Relaxed structures from a DFT study of P on Si's site at the double Shockley stacking fault (6,2) on (0001) in SiC (P63mc); 4H polytype

They can include metastable forms, forms that only their symmetry keeps from distorting, and reference structures, such as a clean host or a free molecule. Many lattices were held, and may come from another functional. Learned potentials proposed many of the starting structures, and made any amorphous part.

A periodic cell with the fault and a point defect at one site (144 C, 1 P and 143 Si atoms, charge +1), relaxed in r2SCAN:
288
Lattice="9.2277 -5.3276 0 0 10.6552 0 -1.538 0.8879 30.1994" pbc="T T T"
Si 4.615 -2.665 0.007
Si 7.691 -2.665 0.007
Si 0.001 -0.001 0.007
Si 3.077 -0.001 0.007
Si 6.153 -0.001 0.007
Si 1.539 2.663 0.007
Si 4.615 2.663 0.007
Si 7.69 2.663 0.007
Si 0.001 5.327 0.007
Si 3.077 5.327 0.007
Si 6.152 5.327 0.007
Si 1.539 7.991 0.007
C 4.615 -2.665 1.895
C 7.691 -2.665 1.895
C 0.002 -0.001 1.895
C 3.078 -0.001 1.895
C 6.153 -0.001 1.895
C 1.54 2.662 1.895
C 4.616 2.663 1.895
C 7.691 2.662 1.895
C 0.002 5.326 1.895
C 3.078 5.326 1.895
C 6.153 5.326 1.895
C 1.54 7.99 1.895
Si 7.691 -4.441 2.524
Si 3.077 -1.777 2.525
Si 6.153 -1.777 2.524
Si 1.54 0.887 2.524
Si 4.615 0.887 2.524
Si 7.691 0.887 2.525
Si 0.002 3.55 2.524
Si 3.078 3.55 2.524
Si 6.153 3.55 2.524
Si 1.54 6.214 2.524
Si 4.615 6.214 2.524
Si 0.002 8.878 2.524
C 7.691 -4.441 4.42
C 3.077 -1.777 4.42
C 6.153 -1.777 4.42
C 1.54 0.887 4.42
C 4.615 0.887 4.42
C 7.691 0.887 4.42
C 0.002 3.55 4.42
C 3.078 3.551 4.42
C 6.154 3.55 4.42
C 1.54 6.214 4.42
C 4.616 6.214 4.42
C 0.002 8.878 4.42
Si 4.615 -2.665 5.04
Si 7.691 -2.665 5.04
Si 0.001 -0.001 5.04
Si 3.077 -0.001 5.04
Si 6.153 -0.001 5.04
Si 1.54 2.663 5.04
Si 4.615 2.663 5.04
Si 7.691 2.662 5.04
Si 0.002 5.326 5.04
Si 3.078 5.326 5.04
Si 6.153 5.326 5.04
Si 1.539 7.99 5.04
C 4.614 -2.664 6.932
C 7.69 -2.664 6.932
C 0 -0.001 6.932
C 3.076 0 6.932
C 6.152 -0.001 6.932
C 1.539 2.663 6.932
C 4.615 2.664 6.932
C 7.691 2.663 6.932
C 0.001 5.327 6.932
C 3.077 5.327 6.932
C 6.153 5.327 6.932
C 1.538 7.99 6.932
Si 6.152 -3.552 7.557
Si 1.539 -0.889 7.557
Si 4.613 -0.888 7.558
Si 7.69 -0.888 7.557
Si 0.001 1.775 7.555
Si 3.077 1.775 7.557
Si 6.152 1.775 7.557
Si 1.539 4.439 7.557
Si 4.616 4.44 7.558
Si 7.69 4.439 7.557
Si 0 7.102 7.558
Si 3.076 7.103 7.557
C 6.151 -3.551 9.456
C 4.611 -0.887 9.459
C 7.689 -0.888 9.456
C 0 1.776 9.455
C 3.077 1.776 9.456
C 6.152 1.776 9.456
C 1.539 4.44 9.457
C 4.617 4.441 9.459
C 7.69 4.438 9.457
C 0 7.1 9.459
C 3.076 7.103 9.456
C 1.538 9.766 9.457
Si 4.612 -2.663 10.074
Si 7.689 -2.663 10.068
Si 3.073 0.002 10.076
Si 6.15 0.001 10.074
Si 1.539 2.664 10.068
Si 4.616 2.664 10.074
Si 7.69 2.661 10.074
Si 0 5.323 10.076
Si 3.078 5.328 10.074
Si 6.155 5.329 10.076
Si 1.538 7.989 10.074
Si 0 10.653 10.068
C 4.612 -2.662 11.968
C 7.688 -2.663 11.966
C 3.069 0.004 11.979
C 6.149 0.001 11.968
C 1.54 2.665 11.966
C 4.616 2.666 11.968
C 7.691 2.66 11.968
C 0 5.319 11.979
C 3.079 5.328 11.968
C 6.159 5.332 11.979
C 1.537 7.988 11.968
C 0 10.653 11.966
Si 7.7 -4.434 12.576
Si 6.147 -1.773 12.587
Si 1.528 0.894 12.576
Si 4.612 0.891 12.59
Si 7.688 0.884 12.59
Si 0 3.54 12.576
Si 3.081 3.554 12.587
Si 6.156 3.551 12.59
Si 1.54 6.212 12.59
Si 4.616 6.219 12.59
Si 0 8.873 12.587
Si 3.072 8.879 12.59
C 7.743 -4.409 14.502
C 3.067 -1.767 14.48
C 6.148 -1.774 14.48
C 1.485 0.918 14.503
C 4.602 0.891 14.48
C 7.693 0.875 14.481
C 0 3.49 14.502
C 3.08 3.554 14.48
C 6.161 3.561 14.48
C 1.535 6.203 14.48
C 4.626 6.219 14.48
C 0 8.874 14.48
Si 6.147 -3.536 15.119
Si 4.607 -0.884 15.112
Si 7.674 -0.892 15.119
P 0 1.776 15.108
Si 3.081 1.791 15.119
Si 6.152 1.776 15.111
Si 1.554 4.436 15.119
Si 4.62 4.443 15.112
Si 7.701 4.427 15.119
Si 0 7.096 15.112
Si 3.076 7.103 15.112
Si 1.527 9.755 15.119
C 0 1.776 16.928
C 1.539 -0.889 16.995
C 4.613 -0.888 16.994
C 7.689 -0.887 16.995
C 3.077 1.775 16.995
C 6.152 1.776 16.994
C 1.538 4.44 16.995
C 4.615 4.44 16.994
C 7.689 4.439 16.995
C 0 7.102 16.994
C 3.076 7.103 16.994
C 6.151 7.103 16.995
Si 4.61 -2.662 17.628
Si 7.675 -2.655 17.619
Si 3.078 -0.002 17.629
Si 6.148 0.003 17.628
Si 1.553 2.672 17.618
Si 4.618 2.665 17.628
Si 7.689 2.659 17.628
Si 0 5.33 17.629
Si 3.08 5.33 17.628
Si 6.149 5.326 17.629
Si 1.539 7.987 17.628
Si 0 10.638 17.618
C 4.614 -2.665 19.507
C 7.696 -2.668 19.495
C -0.001 0.008 19.495
C 3.076 0 19.507
C 6.152 0 19.507
C 1.53 2.66 19.495
C 4.613 2.663 19.507
C 7.689 2.664 19.507
C -0.001 5.328 19.507
C 3.075 5.327 19.507
C 6.151 5.327 19.507
C 1.538 7.992 19.507
Si 3.076 -1.776 20.141
Si 6.152 -1.776 20.136
Si 1.539 0.887 20.137
Si 4.614 0.888 20.141
Si 7.689 0.889 20.141
Si -0.001 3.553 20.137
Si 3.074 3.551 20.135
Si 6.151 3.551 20.141
Si 1.537 6.216 20.141
Si 4.613 6.215 20.141
Si 7.688 6.215 20.137
Si -0.001 8.88 20.135
C 7.689 -4.439 22.016
C 3.075 -1.776 22.02
C 6.153 -1.777 22.016
C 1.536 0.888 22.016
C 4.613 0.888 22.02
C 7.689 0.888 22.02
C -0.001 3.551 22.016
C 3.072 3.55 22.016
C 6.15 3.552 22.02
C 1.537 6.216 22.02
C 4.612 6.215 22.02
C -0.001 8.882 22.016
Si 6.151 -3.552 22.655
Si 1.537 -0.887 22.655
Si 4.614 -0.888 22.655
Si 7.689 -0.888 22.655
Si -0.001 1.776 22.655
Si 3.075 1.775 22.655
Si 6.151 1.776 22.657
Si 1.536 4.44 22.655
Si 4.612 4.439 22.655
Si 7.688 4.44 22.655
Si -0.001 7.105 22.655
Si 3.075 7.104 22.657
C 6.151 -3.552 24.543
C 1.537 -0.888 24.543
C 4.614 -0.889 24.543
C 7.689 -0.888 24.543
C -0.001 1.776 24.543
C 3.075 1.776 24.543
C 6.151 1.776 24.544
C 1.537 4.439 24.543
C 4.612 4.439 24.543
C 7.689 4.44 24.543
C -0.001 7.104 24.543
C 3.075 7.103 24.544
Si 7.689 -4.44 25.173
Si 3.076 -1.776 25.172
Si 6.152 -1.776 25.173
Si 1.537 0.888 25.173
Si 4.613 0.888 25.173
Si 7.689 0.888 25.173
Si 0 3.551 25.173
Si 3.075 3.551 25.173
Si 6.151 3.552 25.173
Si 1.537 6.216 25.172
Si 4.613 6.215 25.173
Si -0.001 8.88 25.173
C 7.69 -4.44 27.056
C 3.076 -1.776 27.056
C 6.152 -1.776 27.056
C 1.538 0.888 27.056
C 4.614 0.887 27.056
C 7.69 0.887 27.056
C 0 3.551 27.056
C 3.076 3.551 27.056
C 6.152 3.551 27.056
C 1.538 6.215 27.056
C 4.614 6.215 27.056
C 0 8.879 27.056
Si 4.614 -2.664 27.69
Si 7.69 -2.664 27.69
Si 0 0 27.69
Si 3.076 0 27.69
Si 6.152 0 27.69
Si 1.538 2.663 27.69
Si 4.614 2.663 27.69
Si 7.69 2.663 27.69
Si 0 5.327 27.69
Si 3.076 5.327 27.69
Si 6.152 5.327 27.69
Si 1.538 7.991 27.69
C 4.615 -2.665 29.582
C 7.69 -2.665 29.582
C 0.001 -0.001 29.582
C 3.077 -0.001 29.582
C 6.152 -0.001 29.582
C 1.539 2.663 29.582
C 4.615 2.663 29.582
C 7.69 2.663 29.582
C 0.001 5.327 29.582
C 3.077 5.327 29.582
C 6.153 5.327 29.582
C 1.539 7.991 29.582

A periodic cell with the fault and a point defect at one site (144 C, 1 P and 143 Si atoms, charge +1), relaxed in r2SCAN:
288
Lattice="9.2277 -5.3276 0 0 10.6552 0 -1.538 0.8879 30.1994" pbc="T T T"
Si 4.615 -2.665 0.008
Si 7.691 -2.665 0.008
Si 0.001 -0.001 0.008
Si 3.077 -0.001 0.008
Si 6.153 -0.001 0.008
Si 1.539 2.663 0.008
Si 4.615 2.663 0.008
Si 7.691 2.663 0.008
Si 0.001 5.327 0.008
Si 3.077 5.327 0.008
Si 6.153 5.327 0.008
Si 1.539 7.99 0.008
C 4.616 -2.665 1.893
C 7.692 -2.665 1.893
C 0.002 -0.001 1.893
C 3.078 -0.001 1.893
C 6.154 -0.001 1.893
C 1.54 2.663 1.893
C 4.616 2.663 1.893
C 7.692 2.663 1.893
C 0.002 5.326 1.893
C 3.078 5.326 1.893
C 6.154 5.326 1.893
C 1.54 7.99 1.893
Si 7.692 -4.441 2.525
Si 3.078 -1.777 2.525
Si 6.153 -1.777 2.525
Si 1.54 0.887 2.525
Si 4.615 0.887 2.525
Si 7.691 0.887 2.525
Si 0.002 3.55 2.525
Si 3.078 3.55 2.525
Si 6.154 3.551 2.525
Si 1.54 6.214 2.525
Si 4.616 6.214 2.525
Si 0.002 8.878 2.525
C 7.691 -4.441 4.418
C 3.077 -1.777 4.418
C 6.153 -1.777 4.418
C 1.539 0.887 4.418
C 4.615 0.887 4.418
C 7.691 0.887 4.418
C 0.002 3.551 4.418
C 3.077 3.551 4.418
C 6.153 3.551 4.418
C 1.539 6.214 4.418
C 4.615 6.214 4.418
C 0.002 8.878 4.418
Si 4.615 -2.665 5.041
Si 7.691 -2.665 5.041
Si 0.001 -0.001 5.041
Si 3.077 -0.001 5.041
Si 6.153 -0.001 5.041
Si 1.539 2.663 5.041
Si 4.615 2.663 5.041
Si 7.691 2.663 5.041
Si 0.001 5.327 5.041
Si 3.077 5.327 5.041
Si 6.153 5.327 5.041
Si 1.539 7.99 5.041
C 4.614 -2.664 6.93
C 7.69 -2.664 6.93
C 0 -0.001 6.93
C 3.076 -0.001 6.93
C 6.152 0 6.93
C 1.538 2.663 6.93
C 4.614 2.664 6.93
C 7.69 2.663 6.93
C 0 5.327 6.93
C 3.076 5.327 6.93
C 6.152 5.327 6.93
C 1.538 7.991 6.93
Si 6.152 -3.552 7.557
Si 1.538 -0.889 7.558
Si 4.614 -0.888 7.557
Si 7.69 -0.888 7.558
Si 0 1.775 7.557
Si 3.076 1.775 7.557
Si 6.152 1.775 7.557
Si 1.538 4.439 7.557
Si 4.614 4.439 7.558
Si 7.69 4.439 7.557
Si 0 7.103 7.557
Si 3.076 7.103 7.557
C 6.152 -3.552 9.455
C 4.614 -0.888 9.455
C 7.689 -0.888 9.456
C 0 1.776 9.455
C 3.076 1.776 9.455
C 6.152 1.776 9.455
C 1.538 4.44 9.455
C 4.614 4.44 9.456
C 7.69 4.439 9.455
C 0 7.103 9.455
C 3.076 7.103 9.455
C 1.538 9.766 9.456
Si 4.614 -2.664 10.073
Si 7.689 -2.664 10.073
Si 0 -0.001 10.073
Si 3.076 -0.001 10.073
Si 6.15 0 10.075
Si 1.538 2.664 10.072
Si 4.614 2.663 10.073
Si 7.69 2.664 10.073
Si 0 5.328 10.073
Si 3.076 5.328 10.073
Si 6.153 5.328 10.075
Si 1.538 7.99 10.075
C 4.614 -2.664 11.967
C 7.689 -2.664 11.968
C 3.076 -0.001 11.968
C 6.149 0.001 11.971
C 1.538 2.663 11.967
C 4.615 2.664 11.968
C 7.69 2.663 11.967
C -0.001 5.328 11.968
C 3.077 5.328 11.968
C 6.155 5.329 11.971
C 1.538 7.988 11.971
C 0 10.654 11.968
Si 7.693 -4.438 12.59
Si 6.15 -1.775 12.588
Si 1.538 0.886 12.582
Si 4.611 0.889 12.59
Si 7.688 0.889 12.588
Si -0.001 3.552 12.582
Si 3.077 3.552 12.582
Si 6.154 3.552 12.588
Si 1.538 6.211 12.59
Si 4.616 6.216 12.588
Si 0 8.877 12.588
Si 3.076 8.877 12.588
C 7.697 -4.436 14.494
C 6.15 -1.774 14.482
C 1.538 0.885 14.481
C 4.606 0.892 14.494
C 7.687 0.888 14.482
C -0.002 3.552 14.481
C 3.078 3.553 14.481
C 6.154 3.553 14.482
C 1.538 6.206 14.494
C 4.617 6.216 14.482
C 0.001 8.876 14.482
C 3.075 8.876 14.482
Si 6.154 -3.548 15.104
Si 4.61 -0.889 15.104
Si 7.685 -0.885 15.101
Si 0.011 1.781 15.09
Si 3.066 1.782 15.09
Si 6.15 1.779 15.104
Si 1.538 4.427 15.091
Si 4.619 4.442 15.101
Si 7.694 4.439 15.104
Si -0.002 7.1 15.104
Si 3.078 7.1 15.104
Si 1.538 9.761 15.101
C 6.164 -3.549 16.995
C 4.605 -0.88 16.995
C 7.686 -0.886 16.994
C 0.053 1.806 17.017
C 3.022 1.807 17.017
C 6.14 1.779 16.995
C 1.538 4.378 17.017
C 4.618 4.442 16.994
C 7.699 4.448 16.995
C 0.004 7.091 16.995
C 3.073 7.091 16.994
C 1.538 9.762 16.994
Si 4.614 -2.664 17.625
Si 7.685 -2.648 17.633
Si 3.065 -0.012 17.633
Si 6.145 0.003 17.626
P 1.538 2.664 17.623
Si 4.619 2.679 17.633
Si 7.69 2.663 17.626
Si -0.016 5.324 17.633
Si 3.092 5.323 17.633
Si 6.159 5.331 17.626
Si 1.538 7.983 17.626
Si 0.012 10.643 17.633
C 1.538 2.664 19.442
C 4.614 -2.664 19.507
C 7.688 -2.664 19.509
C 3.077 -0.001 19.509
C 6.151 0 19.508
C 4.615 2.663 19.509
C 7.69 2.663 19.507
C 0 5.329 19.509
C 3.076 5.329 19.509
C 6.152 5.328 19.508
C 1.538 7.99 19.508
C -0.001 10.654 19.509
Si 6.148 -1.774 20.142
Si 1.538 0.871 20.132
Si 4.616 0.887 20.142
Si 7.686 0.89 20.142
Si -0.015 3.56 20.132
Si 3.091 3.56 20.133
Si 6.156 3.553 20.142
Si 1.538 6.218 20.142
Si 4.617 6.218 20.142
Si 7.687 6.214 20.142
Si 0 8.875 20.142
Si 3.076 8.875 20.142
C 7.689 -4.44 22.02
C 3.076 -1.775 22.02
C 6.152 -1.776 22.02
C 1.537 0.896 22.008
C 4.614 0.888 22.02
C 7.69 0.888 22.02
C 0.007 3.548 22.008
C 3.068 3.548 22.008
C 6.151 3.551 22.02
C 1.538 6.216 22.02
C 4.613 6.216 22.02
C -0.001 8.88 22.02
Si 6.151 -3.552 22.658
Si 1.538 -0.887 22.653
Si 4.614 -0.888 22.658
Si 7.69 -0.888 22.653
Si -0.002 1.775 22.655
Si 3.077 1.775 22.655
Si 6.152 1.775 22.658
Si 1.538 4.441 22.655
Si 4.613 4.439 22.653
Si 7.689 4.439 22.659
Si 0 7.104 22.658
Si 3.075 7.104 22.658
C 6.152 -3.553 24.544
C 1.538 -0.886 24.54
C 4.615 -0.888 24.544
C 7.693 -0.89 24.54
C 0.001 1.776 24.541
C 3.076 1.776 24.541
C 6.153 1.775 24.544
C 1.538 4.439 24.54
C 4.612 4.438 24.54
C 7.69 4.439 24.544
C 0.001 7.104 24.544
C 3.076 7.104 24.544
Si 7.69 -4.44 25.174
Si 3.076 -1.775 25.173
Si 6.153 -1.777 25.173
Si 1.538 0.888 25.173
Si 4.615 0.887 25.174
Si 7.691 0.887 25.173
Si 0.001 3.551 25.173
Si 3.076 3.551 25.173
Si 6.152 3.551 25.173
Si 1.539 6.215 25.174
Si 4.614 6.215 25.173
Si 0.001 8.88 25.173
C 7.691 -4.44 27.055
C 3.076 -1.776 27.055
C 6.153 -1.776 27.055
C 1.539 0.887 27.054
C 4.614 0.887 27.055
C 7.691 0.887 27.055
C 0.001 3.551 27.055
C 3.077 3.551 27.054
C 6.152 3.551 27.055
C 1.539 6.214 27.055
C 4.615 6.214 27.055
C 0.001 8.879 27.055
Si 4.615 -2.664 27.69
Si 7.691 -2.665 27.691
Si 0.001 -0.001 27.691
Si 3.077 -0.001 27.691
Si 6.153 -0.001 27.691
Si 1.539 2.663 27.691
Si 4.615 2.663 27.691
Si 7.691 2.663 27.69
Si 0.001 5.327 27.691
Si 3.077 5.327 27.691
Si 6.153 5.327 27.691
Si 1.539 7.991 27.691
C 4.615 -2.665 29.58
C 7.691 -2.665 29.58
C 0.001 -0.001 29.58
C 3.077 -0.001 29.58
C 6.153 -0.001 29.58
C 1.539 2.663 29.58
C 4.615 2.663 29.58
C 7.691 2.663 29.58
C 0.001 5.327 29.581
C 3.077 5.327 29.58
C 6.153 5.327 29.58
C 1.539 7.99 29.58

A periodic cell with the fault and a point defect at one site (144 C, 1 P and 143 Si atoms, charge +1), relaxed in r2SCAN:
288
Lattice="9.2277 -5.3276 0 0 10.6552 0 -1.538 0.8879 30.1994" pbc="T T T"
Si 4.614 -2.664 0.006
Si 7.69 -2.664 0.006
Si 0 -0.001 0.006
Si 3.076 -0.001 0.006
Si 6.152 0 0.006
Si 1.538 2.663 0.006
Si 4.614 2.663 0.006
Si 7.69 2.663 0.006
Si 0 5.327 0.006
Si 3.076 5.327 0.006
Si 6.152 5.327 0.006
Si 1.538 7.991 0.006
C 4.615 -2.665 1.896
C 7.691 -2.665 1.896
C 0.001 -0.001 1.896
C 3.077 -0.001 1.896
C 6.153 -0.001 1.896
C 1.539 2.663 1.896
C 4.615 2.663 1.896
C 7.691 2.663 1.896
C 0.001 5.327 1.896
C 3.077 5.327 1.896
C 6.153 5.327 1.896
C 1.539 7.99 1.896
Si 7.691 -4.441 2.523
Si 3.077 -1.777 2.523
Si 6.153 -1.777 2.524
Si 1.539 0.887 2.523
Si 4.615 0.887 2.523
Si 7.691 0.887 2.525
Si 0.001 3.551 2.523
Si 3.077 3.551 2.523
Si 6.153 3.551 2.524
Si 1.539 6.214 2.524
Si 4.615 6.215 2.525
Si 0.001 8.878 2.523
C 7.691 -4.441 4.421
C 3.077 -1.777 4.421
C 6.152 -1.777 4.422
C 1.539 0.887 4.421
C 4.615 0.887 4.421
C 7.691 0.887 4.423
C 0.001 3.551 4.421
C 3.077 3.551 4.421
C 6.153 3.551 4.422
C 1.539 6.214 4.422
C 4.615 6.214 4.423
C 0.001 8.878 4.421
Si 4.615 -2.664 5.041
Si 7.69 -2.665 5.039
Si 0.001 -0.001 5.037
Si 3.077 -0.001 5.037
Si 6.152 -0.001 5.041
Si 1.539 2.663 5.037
Si 4.615 2.663 5.039
Si 7.691 2.663 5.041
Si 0.001 5.326 5.04
Si 3.076 5.326 5.041
Si 6.154 5.326 5.04
Si 1.539 7.99 5.039
C 4.613 -2.663 6.935
C 7.689 -2.664 6.932
C 0.001 0 6.932
C 3.076 0 6.932
C 6.15 -0.001 6.935
C 1.538 2.662 6.932
C 4.615 2.664 6.932
C 7.691 2.664 6.935
C 0.001 5.325 6.935
C 3.076 5.325 6.935
C 6.154 5.327 6.935
C 1.538 7.99 6.932
Si 6.151 -3.552 7.558
Si 4.611 -0.887 7.559
Si 7.689 -0.888 7.558
Si -0.001 1.776 7.551
Si 3.077 1.776 7.551
Si 6.153 1.776 7.558
Si 1.538 4.436 7.559
Si 4.615 4.439 7.558
Si 7.693 4.44 7.559
Si 0.001 7.101 7.558
Si 3.076 7.102 7.558
Si 1.538 9.765 7.551
C 6.15 -3.55 9.457
C 4.606 -0.884 9.467
C 7.687 -0.888 9.457
C -0.002 1.777 9.454
C 3.078 1.777 9.454
C 6.154 1.778 9.457
C 1.538 4.431 9.467
C 4.617 4.44 9.457
C 7.697 4.443 9.467
C 0.001 7.1 9.457
C 3.075 7.1 9.457
C 1.538 9.764 9.454
Si 7.685 -2.661 10.074
Si 0.01 0.005 10.061
Si 3.066 0.005 10.061
Si 6.15 0.003 10.076
Si 1.538 2.651 10.061
Si 4.619 2.666 10.074
Si 7.694 2.663 10.076
Si -0.002 5.324 10.076
Si 3.078 5.324 10.076
Si 6.154 5.331 10.076
Si 1.538 7.985 10.074
Si 4.61 7.991 10.076
C 4.605 -2.655 11.966
C 7.685 -2.662 11.966
C 0.053 0.03 11.987
C 3.023 0.03 11.987
C 6.14 0.003 11.966
C 1.538 2.602 11.987
C 4.618 2.666 11.966
C 7.699 2.672 11.966
C 0.003 5.315 11.966
C 3.073 5.315 11.966
C 6.164 5.33 11.966
C 1.538 7.986 11.966
Si 7.685 -4.424 12.605
Si 6.145 -1.773 12.598
P 1.538 0.888 12.593
Si 4.619 0.903 12.605
Si 7.69 0.887 12.597
Si -0.016 3.547 12.605
Si 3.092 3.547 12.605
Si 6.158 3.555 12.598
Si 1.538 6.207 12.598
Si 4.614 6.215 12.597
Si 0.011 8.867 12.605
Si 3.065 8.867 12.605
C 1.538 0.887 14.413
C 3.077 -1.777 14.481
C 6.151 -1.776 14.48
C 4.615 0.887 14.481
C 7.69 0.887 14.48
C 0 3.552 14.481
C 3.076 3.553 14.481
C 6.153 3.552 14.48
C 1.538 6.214 14.48
C 4.614 6.215 14.48
C 7.689 6.215 14.481
C -0.001 8.878 14.481
Si 6.148 -3.55 15.114
Si 4.616 -0.89 15.115
Si 7.686 -0.886 15.115
Si -0.015 1.784 15.104
Si 3.091 1.784 15.104
Si 6.156 1.777 15.115
Si 1.538 4.442 15.115
Si 4.617 4.442 15.115
Si 7.687 4.438 15.115
Si 0 7.099 15.115
Si 3.076 7.099 15.114
Si 1.538 9.75 15.104
C 6.152 -3.553 16.993
C 1.538 -0.88 16.981
C 4.614 -0.889 16.993
C 7.691 -0.888 16.993
C 0.007 1.771 16.981
C 3.069 1.771 16.981
C 6.151 1.775 16.993
C 1.538 4.44 16.993
C 4.613 4.439 16.993
C 7.689 4.439 16.993
C 0 7.104 16.993
C 3.076 7.104 16.993
Si 4.614 -2.665 17.627
Si 7.691 -2.665 17.622
Si 3.077 -0.001 17.623
Si 6.152 -0.001 17.627
Si 1.538 2.665 17.623
Si 4.613 2.663 17.622
Si 7.689 2.663 17.627
Si 0 5.328 17.627
Si 3.076 5.328 17.627
Si 6.151 5.327 17.627
Si 1.538 7.992 17.622
Si -0.001 10.654 17.623
C 4.614 -2.664 19.507
C 7.692 -2.665 19.503
C 0 0 19.503
C 3.075 0 19.503
C 6.151 0 19.507
C 1.537 2.663 19.503
C 4.61 2.662 19.503
C 7.688 2.664 19.507
C -0.001 5.328 19.507
C 3.075 5.328 19.507
C 6.151 5.327 19.507
C 1.537 7.995 19.503
Si 7.689 -4.44 20.137
Si 3.076 -1.775 20.137
Si 6.152 -1.777 20.137
Si 1.537 0.888 20.137
Si 4.613 0.887 20.137
Si 7.689 0.888 20.139
Si 0 3.552 20.137
Si 3.074 3.552 20.137
Si 6.15 3.551 20.137
Si 1.537 6.217 20.137
Si 4.613 6.216 20.139
Si -0.001 8.88 20.137
C 7.689 -4.439 22.019
C 3.075 -1.775 22.019
C 6.151 -1.776 22.019
C 1.537 0.888 22.018
C 4.612 0.888 22.019
C 7.688 0.888 22.02
C -0.001 3.552 22.019
C 3.074 3.552 22.019
C 6.149 3.552 22.019
C 1.537 6.217 22.019
C 4.613 6.216 22.02
C -0.001 8.88 22.019
Si 6.151 -3.552 22.655
Si 1.537 -0.887 22.654
Si 4.613 -0.888 22.654
Si 7.689 -0.888 22.655
Si -0.001 1.776 22.654
Si 3.074 1.776 22.654
Si 6.15 1.776 22.655
Si 1.537 4.44 22.654
Si 4.612 4.44 22.655
Si 7.688 4.44 22.654
Si -0.001 7.104 22.655
Si 3.075 7.104 22.655
C 6.151 -3.552 24.545
C 1.537 -0.888 24.544
C 4.613 -0.888 24.544
C 7.689 -0.888 24.545
C -0.001 1.776 24.544
C 3.075 1.776 24.544
C 6.15 1.776 24.545
C 1.537 4.44 24.544
C 4.612 4.44 24.545
C 7.688 4.44 24.544
C -0.001 7.104 24.545
C 3.075 7.104 24.545
Si 7.689 -4.44 25.171
Si 3.075 -1.776 25.171
Si 6.151 -1.776 25.171
Si 1.537 0.888 25.171
Si 4.613 0.888 25.171
Si 7.689 0.888 25.171
Si -0.001 3.552 25.171
Si 3.075 3.552 25.171
Si 6.151 3.552 25.171
Si 1.537 6.216 25.171
Si 4.613 6.216 25.171
Si -0.001 8.88 25.171
C 7.689 -4.44 27.057
C 3.075 -1.776 27.057
C 6.151 -1.776 27.057
C 1.537 0.888 27.057
C 4.613 0.888 27.057
C 7.689 0.888 27.057
C -0.001 3.552 27.057
C 3.075 3.552 27.057
C 6.151 3.552 27.057
C 1.537 6.216 27.057
C 4.613 6.216 27.057
C -0.001 8.879 27.057
Si 4.613 -2.664 27.689
Si 7.689 -2.664 27.689
Si -0.001 0 27.689
Si 3.075 0 27.689
Si 6.151 0 27.689
Si 1.537 2.664 27.689
Si 4.613 2.664 27.689
Si 7.689 2.664 27.689
Si -0.001 5.328 27.689
Si 3.075 5.328 27.689
Si 6.151 5.328 27.689
Si 1.537 7.991 27.689
C 4.614 -2.664 29.583
C 7.69 -2.664 29.583
C 0 -0.001 29.583
C 3.076 -0.001 29.583
C 6.152 0 29.583
C 1.538 2.663 29.583
C 4.614 2.663 29.583
C 7.69 2.663 29.583
C 0 5.327 29.583
C 3.076 5.327 29.583
C 6.152 5.327 29.583
C 1.538 7.991 29.583
